Relaxed structures: amorphous SiO2/HfO2 with an oxide layer of 50% Ac and 50% Nb

Each slab has the added oxide between SiO2 below and HfO2 above. Learned potentials melted, quenched and relaxed it. DFT then relaxed only its middle, for up to 12 steps.

A slab (Ac4Hf24Nb4O112Si24), relaxed in r2SCAN:
168
Lattice="10.5 0 0 0 10.5 0 0 0 30" pbc="T T F"
O 6.931 1.698 5.337
O 6.355 4.455 5.567
O 7.755 9.486 5.561
O 8.863 3.273 5.686
O 6.727 7.056 5.836
O 9.401 7.14 5.924
Si 7.271 3.165 5.981
Si 6.895 0.259 6.139
O 5.298 10.439 6.141
O 0.881 2.665 6.174
Si 8.002 7.991 6.223
O 4.234 6.1 6.251
Si 5.842 5.8 6.382
O 1.516 6.285 6.39
O 3.029 1.208 6.759
Si 10.006 3.238 6.823
O 3.01 3.944 6.782
Si 10.464 6.344 6.93
Si 2.876 5.554 6.975
Si 2.219 2.569 7.093
Si 4.367 0.51 7.345
O 10.113 4.796 7.269
O 7.133 3.147 7.594
O 7.339 0.576 7.697
O 8.03 8.326 7.808
O 6.109 5.636 7.969
O 9.803 2.257 8.142
O 5.075 1.674 8.247
O 4.183 9.731 8.307
O 10.271 7.116 8.354
Si 6.678 1.872 8.464
O 2.779 5.827 8.575
O 1.797 2.549 8.673
Si 8.895 7.682 9.013
Si 0.406 1.734 9.267
Si 6.357 6.241 9.42
O 5.421 7.585 9.498
Si 4.193 8.653 9.527
O 1.105 0.369 9.566
O 7.918 6.566 9.648
O 2.721 8.038 9.669
O 6.754 2.28 10.029
Si 2.57 6.451 10.042
O 9.231 8.684 10.232
O 6.127 4.984 10.391
O 1.165 5.901 10.63
O 10.237 2.227 10.691
Ac 3.357 1.528 10.787
O 4.397 9.593 10.835
Si 6.358 3.53 11.055
O 3.681 6.128 11.138
O 4.965 3.275 11.815
Si 9.713 8.825 11.783
Si 0.136 1.385 12.059
O 7.635 3.585 12.074
O 9.579 5.55 12.111
Si 0.577 6.216 12.119
O 0.453 7.85 12.129
O 10.018 10.379 12.054
O 1.696 1.563 12.282
Si 4.732 9.628 12.446
O 4.916 0.717 12.607
Si 8.309 4.878 12.849
O 6.14 8.986 12.819
O 8.591 8.372 12.874
O 7.085 5.885 13.116
Ac 4.194 5.365 13.207
O 9.762 1.985 13.333
O 1.516 5.725 13.343
O 3.446 9.065 13.271
Ac 6.875 0.658 14.073
O 8.941 4.274 14.237
Nb 7.305 7.732 14.153
Si 9.756 2.946 14.629
O 5.368 7.203 14.556
O 1.666 0.517 14.859
Nb 2.858 9.594 15.047
O 4.673 0.127 15.245
O 0.693 3.217 15.306
O 1.601 8.331 15.331
O 7.339 9.19 15.258
O 8.411 6.692 15.358
O 3.597 5.827 15.725
O 8.861 2.132 15.757
Ac 1.091 6.072 15.867
Si 4.729 6.953 16.063
Hf 1.613 1.768 16.408
O 3.312 2.587 16.37
O 6.529 1.567 16.45
O 3.913 8.319 16.562
O 7.238 4.046 16.786
Hf 4.609 1.18 16.945
Si 7.729 2.533 16.908
O 6.056 6.644 16.938
O 2.755 0.062 17.102
Hf 7.97 5.877 17.106
O 9.862 4.804 17.172
O 9.983 7.725 17.414
O 0.847 1.978 18.377
O 8.348 2.142 18.386
Hf 2.971 8.946 18.422
O 5.062 10.276 18.417
O 1.924 7.187 18.503
O 7.83 7.311 18.749
O 8.32 9.89 18.672
O 4.73 2.283 18.765
Hf 9.991 3.633 18.79
O 0.946 9.688 18.788
O 4.679 5.348 18.872
Nb 9.844 8.678 18.887
O 4.71 7.954 18.977
Hf 6.506 8.944 19.044
O 8.383 4.751 19.266
O 0.793 4.662 19.728
O 2.946 10.427 20.039
Hf 4.689 3.781 20.136
Hf 1.114 0.916 20.156
Hf 8.28 1.049 20.231
Hf 4.725 0.896 20.269
Hf 1.51 6.342 20.279
Nb 4.629 6.576 20.29
Hf 7.864 6.164 20.425
O 10.001 7.423 20.472
O 6.551 10.379 20.487
O 9.901 10.406 20.564
O 9.874 2.436 20.654
O 3.178 2.442 20.79
O 6.28 2.472 20.787
O 3.214 5.232 20.775
O 6.138 5.225 20.805
O 6.418 7.746 20.772
O 3.018 7.767 20.805
O 1.212 1.285 22.409
O 4.715 1.286 22.408
O 8.21 1.28 22.406
O 1.207 6.534 22.406
O 4.713 6.537 22.404
O 8.216 6.529 22.404
O 1.213 3.811 22.597
O 4.712 3.812 22.595
O 8.212 3.806 22.6
O 1.213 9.061 22.598
O 4.712 9.062 22.595
O 8.214 9.057 22.597
Hf 2.962 2.695 22.89
Hf 6.461 2.693 22.89
Hf 9.963 2.692 22.889
Hf 2.961 7.946 22.887
Hf 6.461 7.944 22.885
Hf 9.962 7.94 22.89
Hf 1.213 0.028 23.99
Hf 4.713 0.029 23.989
Hf 8.212 0.026 23.989
Hf 1.212 5.278 23.988
Hf 4.713 5.279 23.985
Hf 8.213 5.277 23.989
O 2.963 1.32 24.36
O 6.463 1.319 24.364
O 9.96 1.317 24.361
O 2.963 4.129 24.415
O 6.459 4.13 24.415
O 9.964 4.127 24.415
O 2.961 6.57 24.356
O 6.462 6.571 24.356
O 9.96 6.568 24.365
O 2.963 9.378 24.416
O 6.461 9.378 24.412
O 9.963 9.377 24.417

A slab (Ac4Hf24Nb4O112Si24), relaxed in r2SCAN:
168
Lattice="10.5 0 0 0 10.5 0 0 0 30" pbc="T T F"
O 0.493 5.216 5.256
O 2.573 7.153 5.443
O 10.473 7.84 5.698
O 10.097 2.412 5.859
Si 1.056 6.641 5.881
O 5.292 7.533 5.963
O 3.752 9.564 5.996
O 7.954 8.522 6.109
Si 0.107 3.94 6.248
O 7.368 5.939 6.323
Si 3.743 7.962 6.296
O 5.491 1.182 6.462
Si 6.806 7.455 6.579
O 10.063 10.273 6.586
O 2.925 1.389 6.734
Si 9.496 8.738 6.651
Si 4.159 0.345 6.888
O 8.011 1.134 6.996
Si 9.605 1.288 6.967
O 1.523 3.655 6.952
O 6.892 3.44 7.116
O 9.396 4.462 7.185
Si 7.82 4.749 7.349
Si 6.64 1.864 7.393
O 1.114 6.364 7.473
Si 2.595 2.684 7.625
O 3.906 3.559 7.944
O 3.295 7.754 7.86
O 6.683 7.696 8.191
O 9.544 8.254 8.212
O 5.128 5.672 8.412
O 4.412 10.347 8.424
O 10.08 1.79 8.461
Si 2.109 6.927 8.605
O 7.615 5.301 8.867
O 6.284 1.548 8.959
O 2.072 2.208 9.061
Si 4.027 4.717 9.065
Si 6.416 6.373 9.075
O 2.746 5.673 9.393
Si 0.528 2.419 9.624
O 1.367 7.939 9.601
Si 10.328 8.528 9.595
Si 5.329 0.437 9.654
O 10.47 3.925 9.934
O 10.271 10.082 9.9
O 6.195 9.685 10.258
O 4.281 3.924 10.476
O 5.996 6.928 10.518
O 4.505 1.23 10.803
O 9.833 7.837 10.941
O 0.538 1.648 11.036
Si 6.21 8.377 11.222
Si 10.061 4.677 11.35
Si 0.121 0.138 11.408
O 8.739 5.695 11.469
Si 4.256 2.678 11.558
O 0.844 5.467 11.876
Si 8.913 7.183 12.113
O 7.564 8.119 12.087
O 1.197 9.725 12.121
O 4.963 8.629 12.236
O 9.242 0.216 12.278
O 9.479 3.475 12.269
O 2.825 2.522 12.38
Ac 1.74 7.504 12.566
O 5.372 2.961 12.675
O 6.754 0.317 13.284
O 9.737 7.262 13.501
Si 8.341 0.471 13.558
Si 2.163 2.258 13.842
Si 9.608 3.226 13.839
Nb 5.432 9.473 13.932
O 8.513 2.01 14.118
O 0.657 2.798 14.083
O 2.189 0.741 14.391
O 6.444 8.271 14.727
O 3.787 8.824 14.656
Ac 5.997 2.9 14.81
O 9.126 4.409 14.787
O 1.98 6.173 14.773
O 8.737 10.027 14.821
O 3.09 3.122 14.918
O 5.015 0.519 15.277
O 4.722 5.139 15.305
Nb 2.826 4.864 15.742
Ac 9.956 6.295 15.902
Hf 3.204 10.471 15.888
Ac 5.164 7.204 16.543
Nb 8.736 9.84 16.709
O 10.272 8.861 16.814
O 1.281 4.801 16.944
O 8.043 1.189 17.01
O 7.642 5.309 17.181
O 7.436 8.574 17.174
O 3.02 8.825 17.166
O 2.941 1.296 17.345
O 3.56 5.506 17.481
O 8.914 3.396 18.722
O 0.751 6.835 18.725
O 6.371 3.299 18.836
Hf 1.956 8.611 18.814
O 8.745 10.107 18.843
Hf 7.66 1.544 18.921
Nb 7.728 4.921 18.933
Hf 2.102 5.245 18.891
O 5.991 6.912 18.879
O 0.844 10.387 18.861
O 8.55 6.798 19.039
O 6.234 10.397 18.957
O 1.37 3.268 19.115
Hf 2.228 1.372 19.156
Hf 7.404 8.513 19.303
O 3.152 7.172 19.622
O 3.232 9.955 19.738
O 3.82 4.783 20.101
O 3.895 1.833 20.19
O 9.035 1.577 20.44
Hf 10.26 3.307 20.395
Hf 4.84 6.618 20.443
Hf 4.972 0.006 20.459
Hf 5.165 3.351 20.46
Hf 10.063 6.821 20.454
Hf 10.085 10.267 20.461
O 9.033 4.987 20.57
O 6.321 5.094 20.848
O 1.023 5.176 20.848
O 0.914 8.562 20.833
O 8.834 8.567 20.797
O 6.329 1.605 20.925
O 5.927 8.569 20.862
O 0.995 1.492 20.951
O 5.08 3.334 22.562
O 10.331 3.328 22.552
O 5.079 6.83 22.563
O 10.329 6.827 22.553
O 5.08 10.33 22.56
O 10.33 10.327 22.556
O 7.61 3.326 22.747
O 7.609 10.326 22.746
O 2.361 3.325 22.756
O 2.36 6.828 22.758
O 7.606 6.824 22.754
O 2.36 10.326 22.759
Hf 1.247 1.576 23.041
Hf 6.495 1.576 23.037
Hf 1.247 5.076 23.038
Hf 6.492 5.074 23.045
Hf 1.246 8.575 23.041
Hf 6.495 8.576 23.04
Hf 3.832 3.326 24.149
Hf 9.083 3.324 24.137
Hf 3.832 6.826 24.149
Hf 9.084 6.823 24.139
Hf 3.834 10.326 24.148
Hf 9.081 10.324 24.138
O 5.13 1.579 24.514
O 10.378 1.579 24.512
O 5.129 5.077 24.524
O 10.379 5.074 24.509
O 5.131 8.579 24.518
O 10.379 8.572 24.512
O 2.687 1.576 24.573
O 7.936 1.574 24.561
O 2.686 5.077 24.569
O 7.937 5.072 24.567
O 2.688 8.577 24.572
O 7.938 8.577 24.562

A slab (Ac4Hf24Nb4O112Si24), relaxed in r2SCAN:
168
Lattice="10.5 0 0 0 10.5 0 0 0 30" pbc="T T F"
O 1.396 0.926 5.456
O 4.021 1.155 5.498
O 2.792 8.955 5.503
O 6.609 2.054 5.651
O 0.823 3.657 5.761
Si 2.76 0.124 5.916
O 9.337 1.757 5.903
O 4.731 3.863 6.026
O 4.261 6.503 5.953
Si 0.438 2.083 6.146
Si 5.057 2.26 6.184
Si 2.963 7.455 6.334
O 1.676 6.366 6.35
O 9.622 5.495 6.563
Si 7.914 2.068 6.657
Si 0.707 5.04 6.7
Si 5.08 5.308 6.751
O 6.716 5.609 6.764
Si 8.201 5.135 7.333
O 8.079 3.522 7.361
O 2.84 0.066 7.535
O 0.707 1.94 7.728
O 7.493 1.018 7.847
O 5.08 1.998 7.797
O 3.342 8.028 7.811
O 5.368 9.921 8.11
O 1.086 4.467 8.212
O 4.499 5.243 8.28
Si 3.788 9.513 8.304
Si 6.01 0.874 8.526
O 8.447 5.785 8.79
Si 0.792 3.009 8.931
O 9.953 2.482 9.737
Si 4.27 5.739 9.809
O 3.483 9.56 9.89
O 2.016 2.772 9.979
O 6.219 1.109 10.092
O 4.801 7.268 10.134
O 9.625 10.134 10.161
Si 8.711 6.102 10.341
O 2.774 5.714 10.472
O 9.234 7.605 10.551
Si 9.849 1.16 10.697
O 5.105 4.721 10.717
O 9.842 5.053 10.825
Si 4.08 8.484 10.939
O 7.392 5.872 11.247
Si 9.07 9.046 11.263
Si 6.988 1.667 11.417
O 7.018 3.252 11.416
O 0.713 1.129 11.572
O 8.558 1.365 11.616
Si 1.848 2.33 11.555
O 7.503 9.253 11.623
Si 6.392 4.684 11.663
O 2.813 7.925 11.819
Si 2.525 6.319 11.982
O 4.958 9.269 12.009
O 1.097 3.618 12.286
Si 10.491 4.861 12.283
O 3.028 1.776 12.426
O 1.021 6.134 12.504
O 9.959 9.229 12.623
O 6.283 0.912 12.651
Si 6.368 9.761 12.68
O 3.551 5.665 13.049
O 6.016 4.793 13.231
O 9.583 4.637 13.552
Ac 2.537 10.165 13.692
Si 4.634 5.01 14.073
Si 9.662 8.872 14.22
O 6.54 9.351 14.179
O 8.632 7.659 14.261
O 3.832 8.477 14.544
O 3.983 3.629 14.641
O 0.639 8.437 14.812
Ac 1.122 3.875 14.972
O 9.258 10.267 15.034
O 1.204 1.117 15.242
O 5.155 5.901 15.312
O 4.345 0.783 15.425
O 2.31 6.092 15.645
Ac 7.919 6.071 15.696
O 10.289 5.506 16.044
Hf 3.996 7.447 16.075
Nb 4.199 2.408 16.178
Ac 6.848 10.446 16.168
Nb 0.818 7.085 16.349
Nb 10.324 0.887 16.49
O 9.515 2.547 16.562
O 5.916 2.856 16.684
O 2.485 3.021 16.775
O 9.458 7.749 16.848
O 5.726 8.298 16.882
O 2.323 8.372 16.904
O 9.263 10.328 17.626
O 0.787 1.383 18.213
O 4.173 1.698 18.293
O 1.054 6.635 18.267
O 4.127 6.939 18.446
O 7.517 1.769 18.51
O 7.641 4.328 18.475
O 7.392 7.049 18.481
O 0.549 4.009 18.647
O 4.095 4.184 18.633
O 7.23 9.536 18.599
Hf 9.241 3.005 18.746
Hf 9.089 8.439 18.656
O 4.128 9.439 18.702
Hf 2.34 2.957 18.814
Hf 5.867 3.005 18.84
Nb 5.734 8.184 18.921
O 0.573 9.127 18.901
Hf 2.381 8.205 18.961
Hf 0.565 0.289 20.038
Hf 0.604 5.584 20.007
Hf 7.634 5.678 20.034
O 9.424 6.801 19.979
Hf 4.08 0.412 20.075
Hf 7.575 0.45 20.088
Hf 4.059 5.597 20.071
O 2.326 1.52 20.229
O 9.415 1.588 20.173
O 5.784 1.573 20.321
O 5.784 6.836 20.331
O 2.35 6.762 20.399
O 2.337 4.257 20.493
O 5.903 4.313 20.478
O 9.274 4.3 20.482
O 5.808 9.497 20.543
O 9.182 9.592 20.509
O 2.382 9.565 20.563
O 0.569 0.195 22.183
O 4.079 0.195 22.186
O 7.569 0.195 22.186
O 0.574 5.446 22.183
O 4.077 5.444 22.185
O 7.571 5.445 22.185
O 0.574 2.915 22.373
O 4.075 2.914 22.375
O 7.578 2.915 22.377
O 0.569 8.166 22.387
O 4.073 8.165 22.384
O 7.567 8.164 22.385
Hf 2.325 4.029 22.661
Hf 5.826 4.031 22.661
Hf 9.325 4.029 22.663
Hf 2.321 9.277 22.668
Hf 5.821 9.282 22.673
Hf 9.318 9.278 22.67
Hf 0.571 1.442 23.767
Hf 4.073 1.443 23.768
Hf 7.573 1.444 23.77
Hf 0.57 6.689 23.773
Hf 4.072 6.689 23.773
Hf 7.568 6.689 23.774
O 2.321 0.143 24.14
O 5.822 0.147 24.149
O 9.319 0.143 24.142
O 2.321 5.39 24.139
O 5.822 5.392 24.143
O 9.322 5.392 24.141
O 2.322 2.585 24.186
O 5.824 2.589 24.188
O 9.326 2.587 24.192
O 2.321 7.832 24.196
O 5.818 7.836 24.202
O 9.317 7.833 24.197

A slab (Ac4Hf24Nb4O112Si24), relaxed in r2SCAN:
168
Lattice="10.5 0 0 0 10.5 0 0 0 30" pbc="T T F"
O 1.267 0.123 5.338
O 0.49 7.967 5.443
O 6.557 0.323 5.533
O 2.345 2.781 5.51
O 9.202 10.196 5.579
O 3.813 0.568 5.65
O 9.549 5.747 5.831
O 5.148 8.707 5.939
Si 0.176 9.542 5.91
Si 2.338 1.19 5.968
O 1.743 5.409 5.995
O 7.135 4.186 6.156
O 4.388 4.452 6.223
Si 0.481 6.482 6.229
Si 5.132 10.328 6.196
O 7.004 6.656 6.252
Si 2.765 4.144 6.365
Si 8.097 5.47 6.532
Si 7.849 10.387 6.463
Si 6.256 7.944 6.87
Si 5.749 4.013 7.047
O 7.51 8.94 7.134
O 0.181 9.492 7.525
O 1.971 1.234 7.551
O 5.652 2.505 7.601
O 7.8 0.941 7.725
O 5.297 0.058 7.821
O 0.517 6.892 7.803
O 2.685 3.723 7.936
O 8.501 5.274 8.107
O 5.387 7.601 8.201
Si 6.307 1.23 8.373
O 5.978 4.854 8.437
Si 0.326 8.301 8.593
Si 2.272 2.344 8.681
Si 7.348 5.169 9.271
O 1.614 8.604 9.532
O 1.038 2.897 9.603
O 9.533 8.358 9.566
O 3.329 1.682 9.708
Si 5.589 7.323 9.773
O 6.48 1.271 9.956
O 7.018 6.579 9.969
O 4.371 6.483 10.406
O 7.682 4.158 10.473
O 5.8 8.693 10.61
O 8.774 0.162 10.826
O 2.399 4.884 10.894
Si 1.386 3.624 11.026
Si 9.299 9.113 10.979
Si 1.761 8.859 11.126
Si 7.369 0.906 11.255
Si 3.172 1.276 11.286
O 2.525 10.253 11.449
Si 3.251 6.128 11.523
O 0.059 4.174 11.719
O 0.25 9.151 11.746
O 2.399 7.518 11.769
O 8.194 8.333 11.842
O 1.998 2.332 11.877
Si 6.623 8.757 12.014
O 4.485 1.421 12.097
O 7.625 2.22 12.124
Si 7.424 3.834 12.059
O 6.674 10.369 12.311
O 5.952 4.234 12.563
O 3.812 5.631 12.947
O 8.468 4.487 13.086
O 5.92 7.916 13.149
Si 10.087 4.614 13.232
O 10.415 6.146 13.636
Ac 0.547 1.035 13.85
Si 4.93 4.742 13.754
O 0.311 3.593 14.246
Ac 5.168 1.082 14.333
O 8.834 1.641 14.649
O 4.357 3.516 14.613
O 8.203 7.129 14.726
O 5.706 5.704 14.823
O 2.706 0.85 14.888
O 10.397 9.205 14.895
Nb 6.428 7.509 15.035
Nb 10.12 7.412 15.138
O 6.433 9.472 15.295
O 4.426 8.053 15.81
O 1.221 6.715 15.913
O 6.643 2.345 16.015
O 0.424 1.065 16.301
Nb 8.412 2.037 16.343
Ac 1.198 4.256 16.54
Hf 2.487 0.721 16.848
O 4.538 0.521 16.857
O 1.808 9.176 16.913
O 3.383 5.545 17.015
Hf 3.003 7.473 16.98
O 6.754 7.492 17.006
O 9.484 7.756 16.955
O 8.956 3.73 17.097
Ac 4.963 3.81 17.212
Hf 5.547 9.345 17.159
Hf 10.308 9.738 17.171
O 8.464 0.29 17.261
O 2.704 2.615 17.409
O 4.186 8.483 18.396
O 0.834 0.115 18.705
O 1.243 5.424 18.698
O 6.746 5.424 18.709
Hf 7.948 7.375 18.68
O 6.868 2.181 18.887
O 6.72 9.351 18.862
O 9.416 2.118 19.049
O 9.329 9.015 19.142
Hf 8.297 3.94 19.245
Hf 8.233 0.444 19.409
O 9.22 5.936 19.377
O 4.645 3.813 19.845
O 4.524 0.341 20.16
Nb 0.505 5.498 20.311
Hf 5.261 8.929 20.35
Hf 5.519 2.023 20.426
Hf 0.439 2.08 20.444
Hf 5.569 5.557 20.41
Hf 0.487 9.437 20.402
O 9.755 3.913 20.637
O 4.386 7.149 20.594
O 6.966 7.409 20.596
O 1.069 7.404 20.685
O 1.64 3.865 20.845
O 9.655 0.418 20.877
O 6.964 0.499 20.933
O 7.023 3.939 20.9
O 1.726 0.476 20.951
O 0.529 2.151 22.506
O 5.775 2.157 22.511
O 0.521 5.655 22.51
O 5.773 5.651 22.496
O 0.522 9.145 22.512
O 5.775 9.146 22.505
O 3.053 2.149 22.705
O 8.302 2.153 22.699
O 3.047 5.651 22.698
O 8.3 5.653 22.709
O 3.05 9.149 22.699
O 8.301 9.154 22.712
Hf 1.938 0.399 22.991
Hf 7.189 0.403 22.995
Hf 1.937 3.9 22.989
Hf 7.186 3.903 22.99
Hf 1.932 7.4 22.993
Hf 7.188 7.402 22.99
Hf 4.521 2.15 24.094
Hf 9.773 2.153 24.088
Hf 4.523 5.65 24.081
Hf 9.771 5.652 24.097
Hf 4.521 9.147 24.087
Hf 9.773 9.151 24.099
O 0.566 0.402 24.462
O 3.375 0.398 24.518
O 5.815 0.4 24.462
O 8.626 0.409 24.523
O 0.566 3.903 24.461
O 3.375 3.901 24.515
O 5.815 3.907 24.462
O 8.624 3.901 24.518
O 0.565 7.402 24.471
O 3.374 7.4 24.514
O 5.814 7.397 24.457
O 8.623 7.403 24.524

A slab (Ac4Hf24Nb4O112Si24), relaxed in r2SCAN:
168
Lattice="10.5 0 0 0 10.5 0 0 0 30" pbc="T T F"
O 7.506 3.908 5.184
O 5.923 6.235 5.374
O 10.264 2.8 5.462
Si 6.281 4.722 5.946
Si 8.931 3.667 5.971
O 4.933 3.802 6.017
O 3.517 6.931 6.003
O 5.306 8.948 6.016
O 1.143 0.468 6.092
O 2.437 2.69 6.098
Si 5.055 7.336 6.24
O 4.754 1.205 6.31
O 9.44 5.187 6.28
Si 0.943 2.064 6.377
O 1.452 8.335 6.498
Si 3.985 2.627 6.647
O 1.377 5.684 6.823
Si 2.263 7.018 7.006
Si 4.836 10.209 6.974
Si 1.723 9.815 7.077
O 8.547 2.899 7.353
O 6.855 5.044 7.435
O 3.308 9.922 7.402
Si 10.419 5.594 7.502
O 5.298 7.05 7.827
O 0.447 2.175 7.947
O 3.798 2.827 8.251
O 10.167 6.987 8.278
O 5.816 10.239 8.28
Si 6.586 6.3 8.419
Si 9.658 3 8.532
O 7.691 7.498 8.484
O 1.031 9.946 8.498
O 2.628 7.058 8.587
O 10.247 4.505 8.684
Si 9.074 7.582 9.291
Si 5.967 0.224 9.773
O 7.34 1.038 9.765
O 2.323 1.328 9.813
Si 3.629 2.25 9.754
O 6.522 5.625 9.897
O 9.353 9.011 9.931
Si 1.749 10.337 9.901
O 9.312 2.533 10.044
Si 2.837 7.601 10.133
O 2.904 9.242 10.13
O 4.843 1.283 10.247
O 8.86 6.575 10.571
O 3.522 3.439 10.84
O 4.318 7.336 10.801
O 6.033 9.49 10.793
Si 8.282 1.621 10.917
O 1.656 7.008 11.031
O 0.747 10.287 11.146
Si 7.393 6.079 11.189
Si 9.815 9.595 11.405
Si 5.346 8.257 11.677
O 8.845 0.349 11.751
O 6.621 7.257 11.96
O 7.477 2.38 12.088
O 7.963 4.994 12.206
Si 3.315 3.286 12.454
Ac 0.032 6.347 12.548
O 9.794 8.508 12.556
O 1.895 2.498 12.654
O 3.037 4.805 13.045
O 4.861 9.022 12.982
O 4.48 2.546 13.23
Ac 5.859 0.637 13.455
O 10.001 2.63 13.621
Hf 8.29 3.561 13.589
Si 1.028 2.236 13.981
O 1.21 0.697 14.497
Nb 3.066 5.967 14.554
O 4.547 6.901 14.553
O 1.442 6.977 14.551
O 8.897 5.125 14.685
O 7.226 2.483 14.913
O 1.534 3.356 15.106
O 7.457 9.475 15.095
O 5.013 0.345 15.77
Si 1.632 10.417 15.891
O 2.496 9.007 16.024
O 2.867 5.604 16.353
O 9.464 7.69 16.376
Ac 5.403 8.323 16.366
Nb 8.671 9.611 16.411
O 0.225 9.765 16.448
Si 7.498 2.374 16.511
Hf 8.593 5.777 16.537
O 6.829 6.449 16.611
Hf 1.001 7.597 16.558
O 2.364 1.053 16.72
O 8.436 1.089 16.834
O 0.333 5.602 16.838
Nb 1.516 4.032 16.9
O 8.084 3.782 17.088
Hf 4.255 1.383 17.189
O 6.098 2.443 17.36
O 0.158 3.005 17.515
O 3.23 3.267 17.584
O 7.722 9.222 17.882
O 1.734 7.487 18.493
O 4.362 0.085 18.693
O 4.577 7.933 18.748
O 8.442 5.415 18.831
Hf 6.678 4.036 18.907
O 1.654 10.105 18.934
O 4.921 5.196 18.981
O 1.487 4.664 19.063
Hf 9.867 3.713 19.283
Nb 3.001 8.832 19.309
O 8.072 2.821 19.622
Hf 3.43 3.806 19.552
O 5.255 2.71 19.739
Ac 8.411 0.37 19.884
O 10.495 2.043 20.023
O 10.117 7.383 20.331
Hf 1.274 6.31 20.414
O 2.904 2.125 20.484
Hf 5.026 6.577 20.467
O 6.737 7.582 20.473
Hf 1.334 0.742 20.554
Hf 4.746 0.945 20.563
Hf 8.364 6.49 20.587
O 2.981 7.553 20.737
O 10.127 4.894 20.946
O 6.657 5.024 20.868
O 3.163 5.091 21.026
O 3.192 10.072 20.987
O 6.392 10.435 20.963
O 10.265 10.1 21.069
O 1.365 0.908 22.647
O 4.865 0.912 22.647
O 8.366 0.907 22.649
O 1.363 6.155 22.631
O 4.861 6.159 22.631
O 8.367 6.156 22.635
O 1.364 3.626 22.832
O 4.866 3.631 22.834
O 8.368 3.626 22.83
O 1.364 8.881 22.839
O 4.866 8.884 22.842
O 8.364 8.88 22.838
Hf 3.114 4.742 23.113
Hf 6.618 4.742 23.111
Hf 10.117 4.743 23.113
Hf 3.115 9.995 23.13
Hf 6.616 9.996 23.132
Hf 10.115 9.995 23.13
Hf 1.365 2.158 24.23
Hf 4.866 2.16 24.229
Hf 8.367 2.16 24.229
Hf 1.363 7.401 24.221
Hf 4.864 7.402 24.221
Hf 8.364 7.404 24.222
O 3.116 0.86 24.605
O 6.616 0.863 24.606
O 10.118 0.861 24.606
O 3.114 3.303 24.646
O 6.618 3.305 24.644
O 10.115 3.305 24.648
O 3.113 6.105 24.588
O 6.613 6.108 24.584
O 10.118 6.106 24.59
O 3.113 8.546 24.65
O 6.615 8.548 24.654
O 10.113 8.548 24.652
